Relaxed structures: Fm-3m SrF2(110) on Pnma SrSnO3(001)

2 cells of SrF2(110) on 1 of SrSnO3(001), with [001] along [100]; the film is strained by −0.9% and −1.0% in the plane and +0.9% along its normal. The learned potential PET-MAD placed the film on the substrate, for up to three pairs of terminations. DFT then relaxed up to 6 Å on each side of the interface, with the rest of the substrate held and the rest of the film rigid, and the same atoms of each slab alone.

The interface (36 F, 42 O, 14 Sn and 32 Sr atoms), relaxed in r2SCAN+rVV10:
124
Lattice="5.7189 0 0 0 8.081 0 0 0 51.2" pbc="T T F"
O 1.72 4.113 6.638
O 1.72 8.008 6.639
O 5.391 2.02 7.216
Sr 2.829 2.022 7.356
Sr 2.865 6.062 7.558
Sn 0.104 0.051 7.723
Sn 0.104 3.989 7.723
O 5.427 6.061 7.815
O 4.044 0.218 8.777
O 4.045 3.822 8.777
O 1.123 0.256 9.445
O 1.123 3.783 9.444
O 2.738 6.06 10.09
Sn 2.858 -0.001 10.485
Sr 5.521 2.021 10.538
Sn 2.857 4.04 10.485
Sr 0.133 6.061 10.535
O 2.976 2.02 10.872
O 4.475 4.323 11.743
O 4.475 7.799 11.743
O 1.615 4.323 12.118
O 1.615 7.799 12.118
O 0.071 2.02 12.979
Sr 3.007 6.061 13.331
Sn 0 0 13.36
Sr 2.712 2.02 13.389
Sn 0 4.04 13.36
O 5.648 6.061 13.74
O 4.103 0.282 14.602
O 4.103 3.758 14.602
O 1.244 0.282 14.977
O 1.244 3.758 14.977
O 2.789 6.061 15.838
Sn 2.859 0 16.219
Sr 5.571 2.02 16.19
Sn 2.859 4.04 16.219
Sr 0.148 6.061 16.248
O 2.93 2.02 16.599
O 4.475 4.323 17.461
O 4.475 7.799 17.461
O 1.615 4.323 17.836
O 1.615 7.799 17.836
O 0.071 2.02 18.697
Sr 3.007 6.061 19.049
Sn 0 0 19.078
Sr 2.712 2.02 19.107
Sn 0 4.04 19.078
O 5.648 6.061 19.458
O 4.103 0.282 20.32
O 4.103 3.758 20.32
O 1.274 0.271 20.715
O 1.274 3.77 20.715
O 2.768 6.061 21.582
Sr 5.578 2.021 21.86
Sr 0.229 6.061 21.874
Sn 2.889 0.006 21.988
Sn 2.889 4.035 21.988
O 2.987 2.02 22.393
O 4.681 4.257 22.929
O 4.681 7.865 22.93
O 1.796 4.266 23.755
O 1.795 7.857 23.755
O 0.288 2.021 24.542
Sn 5.673 4.085 24.628
Sn 5.673 8.039 24.628
Sr 2.822 2.022 25.102
O 0.229 6.062 25.106
Sr 2.851 6.062 25.365
O 4.131 0.086 25.815
O 4.13 3.958 25.814
F 2.888 2.024 27.841
F 2.887 6.064 27.836
Sr 4.408 0.027 28.221
F 0.043 2.024 28.163
Sr 4.408 4.022 28.221
F 5.698 6.065 28.262
F 2.965 0 30.148
Sr 1.536 2.025 30.093
F 2.965 4.05 30.148
Sr 1.522 6.065 30.113
F 0.125 0.022 30.219
F 0.125 4.028 30.219
Sr 4.402 0.007 32.228
F 0.126 2.025 32.212
F 2.96 2.026 32.188
Sr 4.402 4.044 32.228
F 0.123 6.066 32.208
F 2.96 6.066 32.196
F 0.102 0.005 34.264
F 2.982 0.006 34.264
Sr 1.542 2.026 34.264
F 0.102 4.045 34.264
F 2.982 4.047 34.264
Sr 1.542 6.066 34.264
Sr 4.402 0.005 36.324
F 0.122 2.026 36.324
F 2.961 2.025 36.324
Sr 4.402 4.046 36.324
F 0.122 6.067 36.324
F 2.961 6.066 36.324
F 0.102 0.005 38.384
F 2.982 0.006 38.383
Sr 1.542 2.026 38.384
F 0.102 4.045 38.384
F 2.982 4.047 38.383
Sr 1.542 6.066 38.384
Sr 4.402 0.006 40.422
Sr 4.402 4.046 40.422
F 0.128 2.025 40.456
F 2.959 2.025 40.456
F 0.128 6.065 40.456
F 2.959 6.065 40.456
F 0.103 0.003 42.477
F 2.979 0.003 42.477
F 0.103 4.043 42.477
F 2.979 4.044 42.477
Sr 1.542 2.023 42.561
Sr 1.542 6.064 42.561
Sr 4.401 0.001 44.41
Sr 4.401 4.041 44.41
F 0.044 2.022 44.542
F 3.044 2.021 44.543
F 0.044 6.062 44.542
F 3.044 6.061 44.543

The strained slab of Fm-3m SrF2(110) alone (36 F and 18 Sr atoms), relaxed in r2SCAN+rVV10:
54
Lattice="5.7189 0 0 0 8.081 0 0 0 30.24" pbc="T T F"
F 0.051 2.024 6.902
F 3.05 2.023 6.903
F 0.051 6.065 6.899
F 3.05 6.064 6.903
Sr 4.409 0.004 7.037
Sr 4.41 4.043 7.038
Sr 1.55 2.026 8.883
Sr 1.55 6.067 8.879
F 0.113 0.005 8.967
F 2.987 0.006 8.967
F 0.113 4.047 8.967
F 2.987 4.046 8.968
Sr 4.409 0.006 11.024
F 0.133 2.027 10.991
F 2.966 2.027 10.992
Sr 4.409 4.048 11.024
F 0.132 6.067 10.993
F 2.965 6.067 10.992
F 0.108 0.007 13.062
F 2.988 0.009 13.061
Sr 1.549 2.028 13.062
F 0.108 4.048 13.062
F 2.988 4.049 13.061
Sr 1.549 6.069 13.062
Sr 4.409 0.008 15.122
F 0.129 2.029 15.121
F 2.968 2.027 15.121
Sr 4.409 4.048 15.122
F 0.129 6.069 15.121
F 2.968 6.068 15.121
F 0.108 0.007 17.181
F 2.988 0.009 17.181
Sr 1.549 2.028 17.182
F 0.108 4.048 17.181
F 2.988 4.049 17.181
Sr 1.549 6.069 17.182
Sr 4.409 0.008 19.22
Sr 4.409 4.049 19.22
F 0.135 2.027 19.253
F 2.966 2.027 19.254
F 0.135 6.068 19.253
F 2.966 6.067 19.254
F 0.11 0.005 21.274
F 2.986 0.006 21.275
F 0.11 4.046 21.274
F 2.986 4.046 21.275
Sr 1.549 2.025 21.358
Sr 1.549 6.066 21.358
Sr 4.408 0.003 23.207
Sr 4.408 4.044 23.207
F 0.051 2.024 23.34
F 3.05 2.023 23.341
F 0.051 6.065 23.34
F 3.05 6.064 23.341

The interface (36 F, 42 O, 14 Sn and 32 Sr atoms), relaxed in r2SCAN+rVV10:
124
Lattice="5.7189 0 0 0 8.081 0 0 0 51.2" pbc="T T F"
O 3.877 4.15 6.631
O 1.741 7.946 6.733
O 0.167 2.074 7.397
Sr 2.769 2.086 7.529
Sr 2.857 6.077 7.724
Sn 5.439 4.011 7.821
Sn 0.165 0.056 7.861
O 5.6 6.061 8.068
O 4.072 0.272 8.842
O 1.373 3.887 9.131
O 4.222 3.526 9.306
O 1.148 0.187 9.604
O 2.856 6.059 10.252
Sn 2.881 0.006 10.636
Sn 2.849 4.03 10.649
Sr 5.653 2.052 10.669
Sr 0.142 6.07 10.677
O 2.812 2.007 11.06
O 4.475 4.323 11.895
O 4.475 7.799 11.895
O 1.615 4.323 12.27
O 1.615 7.799 12.27
O 0.071 2.02 13.132
Sn 0 0 13.512
Sr 2.712 2.02 13.541
Sn 0 4.04 13.512
Sr 3.007 6.061 13.483
O 5.648 6.061 13.893
O 4.103 0.282 14.754
O 4.103 3.758 14.754
O 1.244 0.282 15.129
O 1.244 3.758 15.129
O 2.789 6.061 15.991
Sr 5.571 2.02 16.342
Sn 2.859 0 16.371
Sn 2.859 4.04 16.371
Sr 0.148 6.061 16.4
O 2.93 2.02 16.752
O 4.475 4.323 17.613
O 4.475 7.799 17.613
O 1.615 4.323 17.988
O 1.615 7.799 17.988
O 0.071 2.02 18.85
Sn 0 0 19.23
Sn 0 4.04 19.23
Sr 3.007 6.061 19.201
Sr 2.712 2.02 19.259
O 5.648 6.061 19.611
O 4.103 0.282 20.472
O 4.103 3.758 20.472
O 1.273 3.768 20.846
O 1.248 0.236 20.897
O 2.854 6.083 21.673
Sr 5.561 1.997 22.016
Sr 0.188 5.997 22.025
Sn 2.919 4.035 22.12
Sn 2.858 8.073 22.154
O 2.843 2.001 22.584
O 4.656 7.875 23.053
O 4.677 4.114 23.2
O 1.793 4.612 23.651
O 1.742 7.763 24.106
O 0.154 1.992 24.69
Sn 0.256 4.055 24.742
Sn 5.557 7.977 24.775
O 5.351 5.924 25.28
Sr 2.66 1.937 25.625
Sr 2.79 6.093 25.848
O 4.179 0.135 26.135
O 1.489 3.986 26.302
F 1.471 1.666 27.889
F 4.204 2.349 28.013
F 1.327 6.4 28.004
F 4.087 6.033 28.109
Sr 5.404 0.119 28.228
Sr 5.7 4.237 28.16
Sr 2.702 2.131 30.062
F 1.29 4.14 30.132
Sr 2.681 6.181 30.144
F 1.216 0.116 30.23
F 4.073 0.12 30.2
F 4.153 4.159 30.198
Sr 5.55 0.121 32.241
F 4.099 2.126 32.197
F 1.279 2.151 32.19
Sr 5.538 4.145 32.224
F 1.262 6.154 32.209
F 4.104 6.183 32.213
F 1.244 0.112 34.266
F 4.124 0.114 34.266
Sr 2.685 2.133 34.266
F 1.244 4.153 34.266
F 4.124 4.154 34.266
Sr 2.685 6.173 34.266
Sr 5.544 0.113 36.326
F 1.264 2.134 36.326
F 4.104 2.132 36.326
Sr 5.544 4.153 36.326
F 1.264 6.174 36.326
F 4.104 6.173 36.326
F 1.244 0.112 38.386
F 4.124 0.114 38.386
Sr 2.685 2.133 38.386
F 1.244 4.153 38.386
F 4.124 4.154 38.386
Sr 2.685 6.173 38.386
Sr 5.545 0.113 40.424
Sr 5.545 4.154 40.424
F 1.271 2.132 40.458
F 4.102 2.132 40.458
F 1.271 6.173 40.458
F 4.102 6.172 40.458
F 1.246 0.11 42.479
F 4.122 0.111 42.48
F 1.246 4.151 42.479
F 4.122 4.151 42.48
Sr 2.684 2.13 42.563
Sr 2.684 6.171 42.563
Sr 5.544 0.108 44.412
Sr 5.544 4.149 44.412
F 1.186 2.129 44.545
F 4.186 2.128 44.545
F 1.186 6.17 44.545
F 4.186 6.169 44.545
